Relaxed structures from a DFT study of interstitial C near the interface of SiO2 on the polar faces of 4H-SiC

They can include metastable forms and reference structures, such as a clean host or a free molecule. Learned potentials proposed many of the starting structures, and made any amorphous part.

A periodic cell (C92H8O63Si120, charge -1, net moment 1 μB), relaxed in r2SCAN:
283
Lattice="11.0972 0 0 -0.4268 11.089 0 -0.8096 0.6209 25.9901" pbc="T T T"
C 4.066 4.635 0.465
C 4.937 1.65 0.603
C 6.166 6.862 0.65
C 3.171 7.625 0.58
C 10.855 0.109 0.742
C 7.968 1.041 0.704
C 1.89 2.382 0.74
C 7.051 3.882 0.725
C 0.97 5.297 0.689
C 8.28 9.025 0.67
C 5.306 9.823 0.731
C 2.318 10.562 0.717
C 10.021 3.049 0.763
C 9.187 6.061 0.784
C 0.172 8.284 0.758
Si 2.746 5.85 1.121
Si 3.63 2.903 1.213
Si 5.757 5.12 1.236
Si 7.037 10.327 1.23
Si 6.603 2.177 1.319
Si 7.862 7.315 1.314
Si 4.882 8.089 1.278
Si 1.884 8.814 1.289
Si 4.04 11.058 1.308
Si 1.465 0.66 1.361
Si 0.611 3.578 1.369
Si 8.745 4.314 1.37
Si -0.223 6.582 1.412
Si 9.984 9.496 1.359
Si 9.637 1.363 1.478
C 3.624 2.905 3.142
C 5.751 5.093 3.119
C 2.732 5.835 3.056
C 7.041 10.324 3.141
C 1.473 0.667 3.242
C 6.601 2.153 3.209
C 0.621 3.607 3.246
C 8.741 4.354 3.242
C 7.888 7.311 3.188
C 4.878 8.073 3.154
C 1.884 8.802 3.164
C 9.999 9.52 3.24
C 4.042 11.064 3.17
C 9.607 1.388 3.313
C -0.217 6.571 3.267
Si 4.442 6.294 3.704
Si 6.173 0.43 3.83
Si 3.191 1.183 3.841
Si 5.316 3.389 3.823
Si 2.343 4.13 3.811
Si 7.44 5.594 3.826
Si 1.506 7.074 3.829
Si 6.621 8.58 3.76
Si 3.575 9.344 3.75
Si 0.215 1.894 3.913
Si 8.303 2.633 3.879
Si 10.45 4.845 3.884
Si 9.585 7.802 3.877
Si 0.62 10.023 3.871
Si 8.727 10.751 3.886
C 4.447 6.263 5.544
C 6.624 8.575 5.64
C 3.564 9.367 5.585
C 6.172 0.419 5.73
C 5.321 3.385 5.732
C 2.345 4.135 5.726
C 7.443 5.598 5.724
C 1.508 7.078 5.736
C 3.193 1.176 5.751
C 0.205 1.895 5.788
C 8.3 2.634 5.761
C 10.447 4.853 5.764
C 9.585 7.804 5.763
C 0.626 10.021 5.768
C 8.719 10.754 5.771
Si 4.857 8.052 5.952
Si 5.724 5.133 6.339
Si 1.489 0.662 6.403
Si 9.581 1.394 6.385
Si 6.586 2.139 6.373
Si 3.615 2.901 6.383
Si 0.646 3.631 6.382
Si 8.729 4.367 6.371
Si 2.796 5.87 6.389
Si -0.203 6.584 6.376
Si 7.852 7.328 6.355
Si 1.949 8.794 6.398
Si 10.012 9.531 6.4
Si 7 10.271 6.386
Si 4.044 11.007 6.369
C 4.375 7.901 7.569
C 7.865 7.335 8.243
C 1.485 0.673 8.299
C 9.579 1.396 8.262
C 6.579 2.132 8.262
C 3.619 2.886 8.29
C 0.635 3.624 8.264
C 8.726 4.363 8.254
C 5.719 5.146 8.251
C 2.744 5.805 8.312
C -0.206 6.585 8.258
C 1.875 8.82 8.309
C 9.996 9.54 8.291
C 7.012 10.291 8.291
C 4.044 10.994 8.294
Si 6.98 3.87 8.843
Si 9.17 6.122 8.836
C 4.986 8.098 8.842
Si 7.879 0.924 8.92
Si 4.877 1.644 8.94
Si 1.911 2.404 8.93
Si 10.035 3.109 8.858
Si 4.029 4.619 8.943
Si 1.053 5.336 8.93
Si 3.172 7.561 8.929
Si 0.189 8.315 8.922
Si 8.284 9.05 8.922
Si 2.332 10.514 8.941
Si -0.661 11.267 8.916
Si 6.228 6.812 9.03
Si 5.348 9.844 9.066
C 10.044 3.097 10.726
C 6.979 3.846 10.705
C 9.162 6.122 10.695
C 7.88 0.925 10.845
C 1.904 2.411 10.846
C 1.038 5.336 10.847
C 0.175 8.3 10.82
C 8.282 9.047 10.832
C 2.327 10.522 10.84
C -0.67 11.276 10.817
C 4.873 1.656 10.885
C 4.037 4.618 10.862
C 6.206 6.794 10.911
C 3.124 7.551 10.905
C 5.321 9.838 10.95
Si 8.726 4.358 11.123
Si 1.472 0.675 11.434
Si -0.261 6.563 11.423
Si 10.003 9.545 11.425
Si 9.585 1.429 11.467
Si 6.6 2.163 11.467
Si 3.597 2.908 11.519
Si 0.598 3.622 11.473
Si 5.773 5.078 11.454
Si 2.746 5.847 11.502
Si 7.896 7.296 11.457
Si 4.876 8.055 11.472
Si 1.879 8.792 11.466
Si 7.027 10.293 11.506
Si 4.012 11.015 11.538
C 8.731 4.344 12.852
C 1.47 0.683 13.3
C 5.811 5.068 13.334
C -0.288 6.537 13.335
C 1.864 8.806 13.348
C 10.011 9.565 13.304
C 6.613 2.175 13.414
C 0.56 3.627 13.436
C 2.777 5.85 13.416
C 7.912 7.275 13.354
C 7.03 10.287 13.391
C 9.581 1.456 13.456
C 3.577 2.92 13.494
C 4.914 8.055 13.455
C 4.006 10.99 13.456
Si 7.634 5.438 13.843
Si 8.352 2.88 13.906
Si 10.192 4.794 13.877
Si 1.418 7.074 13.936
Si 9.603 7.822 13.901
Si 0.611 10.052 13.927
Si 6.163 0.428 14
Si 3.154 1.154 14.002
Si 0.218 1.88 14.018
Si 5.339 3.404 14.007
Si 4.548 6.299 13.967
Si 6.657 8.529 14.013
Si 8.732 10.786 13.976
Si 2.242 4.191 14.077
Si 3.55 9.216 14.069
C 8.722 4.399 15.179
H 1.243 7.143 15.384
O 9.557 7.968 15.537
O 6.045 0.432 15.62
O 2.943 1.051 15.639
O 5.49 3.603 15.648
O 4.779 6.156 15.606
O 0.658 10.227 15.579
O 8.747 10.54 15.615
O 0.413 1.672 15.688
O 1.985 4.46 15.703
O 6.995 8.577 15.652
O 3.316 8.947 15.694
Si 8.494 9.027 16.174
Si 1.518 0.561 16.256
H 8.708 4.436 16.265
Si 5.171 4.901 16.561
H 10.386 1.752 17.088
Si 2.387 5.126 17.129
O 2.43 6.743 17.141
Si 3.068 8.24 17.141
Si 6.209 0.753 17.173
O 7.436 1.792 17.331
O 3.867 4.566 17.463
O 6.264 5.267 17.694
O 8.748 8.983 17.748
O 4.876 1.467 17.777
O 4.533 8.17 17.815
O 1.643 0.426 17.86
O 6.062 10.416 17.909
O 10.01 1.55 17.959
O 2.086 9.104 18.1
Si 8.598 2.165 18.388
O 1.477 4.572 18.351
O 8.711 3.786 18.531
O 8.934 6.494 18.718
Si 5.561 9.067 18.661
Si 8.376 7.999 18.967
Si 1.465 10.327 18.96
O 6.764 8.071 19.078
Si 4.543 2.216 19.176
O 2.977 2.592 19.305
Si 5.871 5.038 19.288
O 5.47 3.485 19.467
Si 8.691 5.086 19.498
O 0.043 10.012 19.65
Si 1.867 3.695 19.669
O 8.151 1.46 19.777
H 4.828 5.941 19.763
O 4.821 9.543 20.003
O 0.514 2.989 20.218
O 7.222 5.232 20.165
O 2.479 10.669 20.202
O 4.952 1.155 20.317
O 9.028 8.591 20.31
O 9.8 4.88 20.648
Si 4.035 10.758 20.694
Si 10.078 9.702 20.825
O 2.425 4.651 20.884
Si 8.659 1.177 21.277
Si -0.529 3.611 21.305
O 9.251 11.004 21.311
O 9.499 2.492 21.732
O 1.036 6.707 21.729
O -0.233 9.044 22.079
O 7.339 0.932 22.199
Si 1.639 5.263 22.17
O 4.508 10.661 22.241
O 0.399 4.233 22.503
Si 0.185 7.644 22.742
Si 5.618 11.528 23.064
O 9.953 6.802 23.177
O 2.524 5.544 23.493
O 5.227 1.589 23.813
O 1.14 7.913 24.024
O 8.83 4.455 24.068
O 4.085 3.709 24.16
O 3.94 8.187 24.225
O 6.681 8.257 24.231
O 2.624 1.583 24.327
O 9.781 2.038 24.301
O 5.082 5.993 24.268
O 2.38 10.116 24.291
O 8.71 10.385 24.302
O 6.165 10.663 24.298
O -0.001 11.241 24.298
Si 9.582 5.874 24.443
Si 3.678 5.184 24.577
Si 4.069 2.222 24.718
Si 2.445 8.563 24.731
Si 5.327 7.518 24.777
Si 7.323 9.673 24.812
Si 1.499 11.322 24.87
Si 9.638 11.629 24.869
Si 8.807 3.124 25.028
O 7.458 2.141 25.297
O -0.105 5.656 25.252
O 8.537 6.755 25.323
H 0.996 3.015 25.636
H 6.293 4.473 25.622
H 4.469 10.458 25.629
H -0.686 8.852 25.655

A periodic cell (C92H8O63Si120, charge -2), relaxed in r2SCAN:
283
Lattice="11.0972 0 0 -0.4268 11.089 0 -0.8096 0.6209 25.9901" pbc="T T T"
C 4.05 4.648 0.483
C 4.917 1.643 0.623
C 3.159 7.635 0.611
C 10.83 0.116 0.736
C 7.944 1.049 0.716
C 1.869 2.393 0.728
C 0.96 5.31 0.711
C 6.148 6.869 0.681
C 8.264 9.032 0.684
C 2.301 10.569 0.732
C 9.999 3.06 0.764
C 7.019 3.897 0.76
C 9.171 6.072 0.798
C 0.169 8.295 0.781
C 5.289 9.823 0.762
Si 3.609 2.912 1.212
Si 2.741 5.863 1.162
Si 6.58 2.182 1.336
Si 5.726 5.137 1.287
Si 7.843 7.327 1.344
Si 4.867 8.092 1.321
Si 1.881 8.828 1.328
Si 7.019 10.327 1.259
Si 4.018 11.051 1.347
Si 1.437 0.671 1.352
Si 0.592 3.588 1.37
Si 8.723 4.324 1.381
Si -0.238 6.593 1.424
Si 9.97 9.506 1.366
Si 9.614 1.372 1.478
C 3.601 2.921 3.121
C 2.738 5.857 3.106
C 1.437 0.68 3.217
C 6.576 2.157 3.215
C 0.602 3.621 3.24
C 8.721 4.362 3.246
C 5.715 5.118 3.18
C 7.866 7.323 3.219
C 4.871 8.076 3.194
C 1.891 8.816 3.207
C 9.988 9.528 3.24
C 7.023 10.315 3.17
C 4.014 11.049 3.218
C 9.581 1.396 3.305
C -0.234 6.581 3.271
Si 3.146 1.209 3.812
Si 5.289 3.391 3.834
Si 2.323 4.142 3.813
Si 4.437 6.349 3.821
Si 1.485 7.085 3.844
Si 6.583 8.574 3.83
Si 3.597 9.309 3.849
Si 6.159 0.432 3.852
Si 0.186 1.909 3.907
Si 8.279 2.638 3.883
Si 10.43 4.854 3.885
Si 7.425 5.599 3.851
Si 9.571 7.813 3.884
Si 0.608 10.041 3.867
Si 8.714 10.759 3.89
C 6.16 0.407 5.735
C 3.117 1.23 5.667
C 5.29 3.381 5.726
C 2.321 4.154 5.717
C 7.43 5.597 5.736
C 4.447 6.349 5.717
C 1.484 7.092 5.731
C 6.593 8.559 5.72
C 3.61 9.303 5.726
C 0.162 1.92 5.771
C 8.272 2.636 5.752
C 10.425 4.864 5.757
C 9.58 7.816 5.76
C 0.618 10.047 5.754
C 8.719 10.76 5.762
Si 3.963 11.082 6.292
Si 1.447 0.7 6.394
Si 9.549 1.404 6.392
Si 6.557 2.13 6.377
Si 3.583 2.912 6.393
Si 0.621 3.645 6.379
Si 8.712 4.359 6.373
Si 5.717 5.104 6.363
Si 2.753 5.867 6.387
Si -0.219 6.591 6.371
Si 7.864 7.324 6.369
Si 4.893 8.073 6.377
Si 1.915 8.82 6.384
Si 10.014 9.543 6.399
Si 7.014 10.264 6.4
C 4.067 0.253 8.019
C 6.556 2.105 8.238
C 8.72 4.349 8.245
C 5.731 5.079 8.24
C -0.205 6.593 8.243
C 7.887 7.307 8.243
C 1.346 0.731 8.271
C 9.513 1.395 8.26
C 3.57 2.981 8.28
C 0.618 3.655 8.253
C 2.758 5.898 8.281
C 4.946 7.992 8.258
C 1.934 8.821 8.263
C 10.058 9.53 8.277
C 7.134 10.21 8.267
Si 10.02 3.1 8.85
Si 6.981 3.821 8.837
Si 9.178 6.098 8.833
Si 7.813 0.876 8.926
Si 4.844 1.668 8.923
Si 1.889 2.43 8.917
Si 4.013 4.647 8.922
Si 1.06 5.366 8.909
Si 6.193 6.767 8.898
Si 3.226 7.617 8.931
Si 0.239 8.309 8.903
Si 8.38 9.013 8.909
Si 2.221 10.595 8.857
Si 10.375 11.29 8.911
Si 5.588 9.55 9.081
C 4.457 10.819 9.13
C 10.047 3.088 10.715
C 6.997 3.826 10.691
C 9.183 6.103 10.683
C 7.857 0.892 10.843
C 1.897 2.421 10.835
C 4.036 4.634 10.834
C 1.062 5.347 10.823
C 6.198 6.776 10.804
C 3.226 7.59 10.841
C 0.225 8.288 10.795
C 8.36 9.017 10.813
C 2.249 10.543 10.759
C -0.686 11.278 10.808
C 4.854 1.747 10.877
C 5.491 9.617 10.976
Si 4.098 10.957 10.985
Si 8.733 4.342 11.111
Si 1.466 0.684 11.419
Si 5.781 5.06 11.404
Si -0.24 6.562 11.402
Si 7.905 7.282 11.403
Si 1.924 8.832 11.418
Si 10.052 9.536 11.411
Si 9.569 1.416 11.457
Si 6.577 2.145 11.453
Si 3.59 2.921 11.521
Si 0.604 3.622 11.456
Si 2.776 5.863 11.462
Si 4.949 7.997 11.547
Si 7.095 10.238 11.52
C 8.742 4.33 12.839
C 1.482 0.68 13.282
C 5.82 5.06 13.299
C -0.27 6.529 13.311
C 7.917 7.261 13.312
C 1.898 8.8 13.299
C 10.04 9.554 13.29
C 9.59 1.449 13.448
C 6.62 2.158 13.394
C 0.567 3.625 13.421
C 2.789 5.855 13.377
C 7.066 10.27 13.398
C 4.035 10.957 13.44
C 3.576 2.921 13.485
C 4.936 8.017 13.479
Si 7.641 5.427 13.816
Si 8.351 2.864 13.889
Si 10.201 4.787 13.86
Si 1.438 7.082 13.902
Si 9.616 7.81 13.864
Si 0.644 10.045 13.893
Si 6.148 0.398 13.962
Si 3.202 1.112 13.952
Si 0.234 1.871 14
Si 5.347 3.385 13.971
Si 4.557 6.277 13.96
Si 6.68 8.516 14.003
Si 3.583 9.245 14.032
Si 8.756 10.776 13.971
Si 2.253 4.185 14.05
C 8.726 4.397 15.162
H 1.273 7.153 15.352
O 9.57 7.936 15.505
O 0.696 10.212 15.549
O 6.119 0.435 15.603
O 2.957 1.063 15.607
O 5.513 3.579 15.619
O 4.772 6.114 15.598
O 7.024 8.552 15.646
O 8.792 10.518 15.612
O 0.416 1.655 15.677
O 1.993 4.475 15.679
O 3.318 8.914 15.667
Si 1.546 0.554 16.218
H 8.709 4.441 16.248
Si 8.525 9.004 16.152
Si 5.18 4.86 16.541
Si 6.227 0.755 17.15
H 10.394 1.703 17.079
Si 2.404 5.111 17.11
O 2.452 6.725 17.146
Si 3.079 8.229 17.112
O 7.441 1.806 17.349
O 3.876 4.524 17.448
O 6.272 5.234 17.677
O 8.787 8.958 17.728
O 4.887 1.464 17.759
O 4.542 8.175 17.803
O 1.234 11.499 17.831
O 6.076 10.423 17.908
O 10.021 1.531 17.959
O 2.089 9.081 18.086
O 1.495 4.558 18.339
Si 8.616 2.155 18.39
O 8.741 3.775 18.546
Si 5.577 9.066 18.642
O 8.951 6.483 18.726
Si 1.48 10.317 18.931
Si 8.395 7.992 18.951
O 6.784 8.069 19.054
Si 4.552 2.204 19.16
O 2.985 2.577 19.316
Si 5.876 5.023 19.268
O 5.472 3.475 19.472
Si 8.699 5.078 19.503
O 0.062 10.02 19.65
Si 1.876 3.689 19.661
H 4.835 5.934 19.736
O 8.168 1.453 19.784
O 4.852 9.53 20.002
O 0.518 2.993 20.214
O 7.223 5.223 20.153
O 2.501 10.655 20.174
O 4.971 1.142 20.299
O 9.043 8.591 20.296
O 9.795 4.877 20.67
Si 4.053 10.746 20.675
Si 10.093 9.699 20.817
O 2.426 4.647 20.883
Si 8.666 1.168 21.284
Si -0.523 3.605 21.308
O 9.258 10.993 21.32
O 9.513 2.48 21.739
O 1.038 6.699 21.743
O -0.224 9.037 22.075
O 7.343 0.929 22.208
Si 1.644 5.253 22.174
O 4.511 10.658 22.23
O 0.407 4.222 22.508
Si 0.187 7.642 22.752
Si 5.61 11.528 23.063
O 9.952 6.807 23.19
O 2.527 5.53 23.499
O 5.206 1.585 23.808
O 1.137 7.913 24.038
O 8.825 4.467 24.077
O 4.09 3.711 24.202
O 2.612 1.586 24.339
O 9.75 2.041 24.303
O 5.074 6 24.289
O 3.925 8.189 24.254
O 6.662 8.26 24.256
O 2.365 10.118 24.309
O 8.694 10.383 24.309
O 6.149 10.667 24.306
O -0.016 11.251 24.309
Si 9.576 5.886 24.46
Si 3.673 5.189 24.6
Si 4.061 2.215 24.736
Si 5.311 7.522 24.81
Si 2.431 8.568 24.759
Si 7.304 9.679 24.829
Si 1.484 11.326 24.886
Si 9.617 11.633 24.872
Si 8.784 3.132 25.034
O 7.427 2.155 25.302
O -0.106 5.68 25.267
O 8.527 6.767 25.335
H 0.972 3.031 25.623
H 6.243 4.507 25.656
H -0.663 8.869 25.676
H 4.447 10.454 25.661

A periodic cell (C92H8O63Si120, charge +2), relaxed in HSE06:
283
Lattice="11.0972 0 0 -0.4268 11.089 0 -0.8096 0.6209 25.9901" pbc="T T T"
C 4.052 4.636 0.492
C 4.922 1.632 0.641
C 3.159 7.62 0.616
C 7.953 1.043 0.724
C 1.875 2.381 0.748
C 0.959 5.298 0.716
C 6.151 6.857 0.689
C 8.263 9.025 0.696
C 10.835 0.108 0.758
C 10.003 3.047 0.791
C 7.023 3.888 0.774
C 9.174 6.062 0.801
C 0.166 8.284 0.792
C 5.294 9.814 0.776
C 2.306 10.557 0.75
Si 3.618 2.904 1.202
Si 2.742 5.849 1.151
Si 7.027 10.322 1.248
Si 6.585 2.174 1.332
Si 5.726 5.128 1.276
Si 7.845 7.316 1.335
Si 4.87 8.076 1.301
Si 1.878 8.811 1.311
Si 4.021 11.041 1.339
Si 1.44 0.659 1.351
Si 0.596 3.577 1.373
Si 8.728 4.315 1.381
Si -0.238 6.58 1.424
Si 9.968 9.495 1.361
Si 9.622 1.361 1.487
C 3.612 2.91 3.136
C 2.742 5.841 3.118
C 1.443 0.666 3.236
C 6.584 2.153 3.227
C 5.72 5.109 3.189
C 7.867 7.315 3.227
C 4.878 8.058 3.191
C 1.881 8.794 3.205
C 7.028 10.307 3.179
C 4.019 11.032 3.242
C 9.587 1.385 3.329
C 0.611 3.607 3.259
C 8.725 4.354 3.261
C -0.234 6.566 3.283
C 9.987 9.517 3.253
Si 6.18 0.431 3.817
Si 3.147 1.206 3.778
Si 5.3 3.388 3.821
Si 2.331 4.128 3.805
Si 7.43 5.592 3.841
Si 4.441 6.334 3.806
Si 1.483 7.061 3.828
Si 6.586 8.566 3.812
Si 3.588 9.265 3.785
Si 0.192 1.898 3.901
Si 8.288 2.632 3.876
Si 10.435 4.84 3.879
Si 9.572 7.799 3.874
Si 0.605 10.022 3.851
Si 8.718 10.748 3.884
C 6.152 0.413 5.739
C 3.13 1.212 5.686
C 5.305 3.382 5.735
C 2.341 4.125 5.733
C 7.437 5.594 5.742
C 4.45 6.344 5.726
C 1.48 7.059 5.732
C 6.585 8.563 5.727
C 3.581 9.244 5.685
C 0.18 1.901 5.784
C 8.28 2.627 5.766
C 10.436 4.842 5.763
C 9.579 7.804 5.765
C 0.612 10.028 5.759
C 8.71 10.754 5.776
Si 3.966 11.008 6.007
Si 5.728 5.113 6.35
Si 4.891 8.062 6.349
Si 1.445 0.672 6.368
Si 9.562 1.397 6.375
Si 6.571 2.147 6.362
Si 3.614 2.902 6.369
Si 0.636 3.628 6.372
Si 8.724 4.359 6.361
Si 2.759 5.845 6.372
Si -0.227 6.568 6.357
Si 7.863 7.322 6.353
Si 1.879 8.775 6.351
Si 10 9.527 6.384
Si 7.009 10.265 6.381
C 3.58 10.894 7.852
C 8.75 4.366 8.244
C 5.73 5.115 8.243
C -0.214 6.567 8.238
C 7.867 7.333 8.238
C 1.43 0.696 8.276
C 9.569 1.404 8.254
C 6.622 2.161 8.26
C 3.627 2.881 8.294
C 0.658 3.629 8.256
C 2.764 5.852 8.278
C 4.893 8.082 8.27
C 1.881 8.749 8.26
C 10.029 9.535 8.277
C 7.071 10.282 8.289
C 4.495 11.167 8.67
Si 7.031 3.899 8.844
Si 9.169 6.113 8.83
Si 7.896 0.934 8.943
Si 1.912 2.413 8.947
Si 10.052 3.114 8.856
Si 4.033 4.635 8.928
Si 1.057 5.347 8.917
Si 6.178 6.818 8.898
Si 3.195 7.563 8.938
Si 0.173 8.266 8.907
Si 8.343 9.03 8.913
Si 2.067 10.446 8.95
Si -0.705 11.277 8.916
Si 4.994 1.915 9.103
Si 5.533 9.633 9.069
C 10.063 3.097 10.714
C 6.996 3.855 10.694
C 9.173 6.125 10.676
C 7.886 0.928 10.848
C 1.921 2.418 10.843
C 4.046 4.618 10.833
C 1.061 5.347 10.823
C 6.176 6.832 10.793
C 3.207 7.574 10.834
C 0.205 8.297 10.791
C 8.312 9.048 10.804
C 2.338 10.53 10.783
C -0.661 11.28 10.802
C 5.347 9.761 10.903
C 4.901 1.697 10.953
Si 8.749 4.361 11.111
Si 1.473 0.692 11.427
Si 5.782 5.096 11.412
Si -0.249 6.561 11.412
Si 7.896 7.299 11.407
Si 1.905 8.791 11.438
Si 10.028 9.545 11.413
Si 9.602 1.436 11.482
Si 6.647 2.187 11.516
Si 0.609 3.631 11.475
Si 2.768 5.848 11.475
Si 4.911 8.034 11.522
Si 7.063 10.286 11.496
Si 4.038 11.005 11.505
Si 3.593 2.934 11.562
C 8.749 4.338 12.831
C 1.49 0.681 13.269
C 5.828 5.084 13.283
C -0.275 6.536 13.303
C 7.912 7.271 13.293
C 1.889 8.804 13.298
C 10.029 9.562 13.272
C 9.598 1.457 13.446
C 6.642 2.185 13.422
C 0.573 3.631 13.415
C 2.793 5.864 13.37
C 4.93 8.051 13.436
C 7.039 10.284 13.361
C 4.028 10.983 13.406
C 3.587 2.934 13.496
Si 7.651 5.439 13.811
Si 8.377 2.889 13.91
Si 10.206 4.799 13.86
Si 1.429 7.077 13.91
Si 9.607 7.818 13.862
Si 0.628 10.051 13.899
Si 6.181 0.432 13.997
Si 3.169 1.151 13.984
Si 0.24 1.879 14.01
Si 5.361 3.423 13.998
Si 4.563 6.294 13.953
Si 6.68 8.524 13.99
Si 8.75 10.778 13.962
Si 2.245 4.208 14.072
Si 3.562 9.214 14.06
C 8.739 4.418 15.15
H 1.267 7.16 15.355
O 9.555 7.946 15.485
O 0.674 10.221 15.533
O 6.044 0.434 15.599
O 2.962 1.016 15.602
O 5.528 3.64 15.615
O 4.802 6.159 15.569
O 7.012 8.558 15.608
O 8.758 10.509 15.58
O 0.45 1.666 15.656
O 1.968 4.503 15.669
O 3.32 8.937 15.661
Si 1.536 0.544 16.242
H 8.725 4.463 16.235
Si 8.507 9 16.155
Si 5.181 4.917 16.555
H 10.416 1.813 17.127
Si 2.384 5.14 17.117
O 2.435 6.753 17.09
Si 3.071 8.247 17.134
Si 6.22 0.745 17.17
O 7.458 1.766 17.312
O 3.861 4.564 17.405
O 6.257 5.285 17.686
O 8.763 8.939 17.715
O 4.891 1.462 17.76
O 4.532 8.188 17.797
O 1.222 11.494 17.833
O 6.07 10.399 17.87
O 10.016 1.548 17.961
O 2.072 9.103 18.067
O 1.49 4.586 18.336
Si 8.601 2.157 18.39
O 8.701 3.779 18.503
O 8.938 6.473 18.712
Si 5.573 9.066 18.653
Si 8.384 7.976 18.956
O 6.774 8.068 19.05
Si 1.467 10.317 18.955
Si 4.544 2.216 19.16
O 2.983 2.603 19.271
Si 5.872 5.037 19.286
O 5.471 3.484 19.43
Si 8.691 5.067 19.49
Si 1.876 3.701 19.657
O 0.052 10.015 19.653
O 8.156 1.457 19.778
H 4.823 5.935 19.759
O 4.849 9.555 19.993
O 0.527 2.991 20.196
O 7.223 5.22 20.154
O 2.497 10.651 20.175
O 4.944 1.159 20.302
O 9.041 8.581 20.284
O 9.792 4.844 20.64
Si 4.045 10.759 20.679
Si 10.081 9.688 20.82
O 2.43 4.652 20.874
Si 8.665 1.162 21.275
Si -0.517 3.588 21.291
O 9.237 10.976 21.31
O 9.53 2.458 21.734
O 1.045 6.695 21.753
O -0.239 9.022 22.076
O 7.345 0.929 22.208
Si 1.644 5.244 22.165
O 4.511 10.667 22.229
O 0.408 4.214 22.489
Si 0.188 7.634 22.749
Si 5.619 11.523 23.057
O 9.964 6.794 23.212
O 2.525 5.504 23.501
O 5.222 1.566 23.836
O 1.135 7.912 24.043
O 8.816 4.464 24.119
O 4.11 3.699 24.231
O 9.749 2.033 24.327
O 5.076 5.987 24.309
O 3.93 8.18 24.271
O 6.673 8.244 24.281
O 2.377 10.113 24.336
O 8.704 10.371 24.342
O 6.155 10.655 24.305
O -0.011 11.246 24.338
O 2.617 1.583 24.367
Si 9.582 5.877 24.472
Si 3.674 5.177 24.587
Si 4.072 2.201 24.735
Si 2.431 8.556 24.749
Si 5.315 7.51 24.805
Si 7.307 9.67 24.824
Si 1.491 11.32 24.89
Si 9.619 11.626 24.879
Si 8.786 3.122 25.049
O 7.437 2.143 25.345
O -0.111 5.658 25.301
O 8.548 6.764 25.364
H 0.979 3.016 25.644
H 6.245 4.5 25.669
H -0.675 8.855 25.688
H 4.454 10.453 25.673
